Relaxed point defects in NiTi9O15 (P-1)

Each is one defect in a periodic cell, named by the atoms that it adds and removes. Nearby atoms may have rearranged, and its site needn't be the most stable one. Unless it was free, the lattice is the bulk crystal's, which may come from another functional.

One O vacancy (Ni4O59Ti36, net moment 0.9 μB), relaxed in r2SCAN:
99
Lattice="4.066 -8.0485 0.094 4.6984 -0.3816 -8.4581 10.2089 0.4691 8.6641" pbc="T T T"
O 5.94 -2.483 -8.221
O 8.612 -8.272 -6.997
Ti 7.743 -6.425 -6.556
O 7.212 -4.502 -6.38
O 5.578 -2.422 -5.364
Ti 5.1 -0.474 -5.188
O 10.935 -7.693 -5.1
Ti 7.391 -3.101 -4.873
O 9.265 -3.858 -4.744
O 8.258 -6.743 -4.644
O 5.628 -7.202 -3.62
O 7.935 -1.611 -3.635
O 13.101 -7.18 -3.49
Ti 5.053 -5.284 -3.458
O 6.877 -4.469 -3.512
Ti 8.793 -5.272 -3.382
Ti 12.534 -5.284 -3.431
Ti 7.443 -7.877 -3.121
Ti 11.135 -7.867 -3.069
O 4.171 -3.481 -3.052
O 5.292 -0.578 -3.146
O 11.65 -3.5 -2.988
O 10.619 -5.952 -2.841
O 7.946 -6.402 -1.86
O 9.015 -3.859 -1.913
O 2.835 -1.19 -1.872
O 15.403 -6.367 -1.779
Ni 4.764 -2.013 -1.802
O 10.282 -1.146 -1.77
Ti 8.466 -1.952 -1.726
Ni 12.215 -2.003 -1.717
Ti 3.383 -4.576 -1.502
O 5.294 -5.367 -1.394
Ti 7.118 -4.528 -1.442
Ti 10.824 -4.547 -1.373
O 12.73 -5.321 -1.303
Ti 14.553 -4.503 -1.319
O 6.595 -2.669 -1.263
O 7.619 -0.109 -1.275
O 14.054 -2.639 -1.149
O 3.881 -3.144 -0.226
O 4.969 -0.605 -0.236
O 11.305 -3.088 -0.142
O 12.407 -0.581 -0.134
Ti 4.812 -6.697 0.014
O 10.271 -5.901 -0.028
Ti 8.376 -6.761 0.088
Ti 12.199 -6.681 0.067
Ti 15.926 -6.734 0.099
Ti 6.778 -1.257 0.228
Ti 3.079 -1.238 0.186
O 8.675 -2.049 0.327
Ti 10.481 -1.199 0.282
Ti 14.223 -1.218 0.323
O 6.539 -7.46 0.363
O 7.694 -4.851 0.356
O 14.012 -7.348 0.517
O 15.106 -4.831 0.534
O 4.92 -5.329 1.456
O 12.383 -5.265 1.543
O 11.392 -7.859 1.573
Ti 4.456 -3.503 1.639
O 6.241 -2.593 1.573
Ti 8.093 -3.553 1.723
Ti 11.857 -3.406 1.728
O 13.67 -2.575 1.685
Ti 15.582 -3.377 1.797
O 8.775 -6.863 2.032
Ti 10.535 -6.027 2.006
O 16.147 -6.792 2.149
Ni 14.206 -5.955 2.102
O 3.56 -1.596 2.066
O 9.947 -4.108 2.207
O 11.006 -1.558 2.171
Ni 6.776 -5.215 2.971
O 8.328 -2.077 3.188
O 14.794 -4.466 3.344
Ti 4.044 -0.052 3.28
O 13.678 -7.396 3.432
Ti 7.814 -0.147 3.395
Ti 11.521 -0.076 3.422
Ti 6.403 -2.743 3.648
Ti 10.17 -2.695 3.688
O 12.082 -3.485 3.794
Ti 13.899 -2.658 3.751
O 5.871 -0.786 3.789
O 11.045 -6.336 3.91
O 13.356 -0.743 3.904
O 10.705 -1.217 4.949
O 9.631 -4.071 5.053
Ti 11.543 -4.85 5.167
Ti 10.219 -7.485 5.422
O 8.055 -0.181 5.425
Ti 13.913 -7.44 5.47
O 13.376 -5.515 5.652
O 11.755 -3.449 6.67
Ti 11.227 -1.522 6.858
O 10.372 0.33 7.289
O 13.039 -5.476 8.515
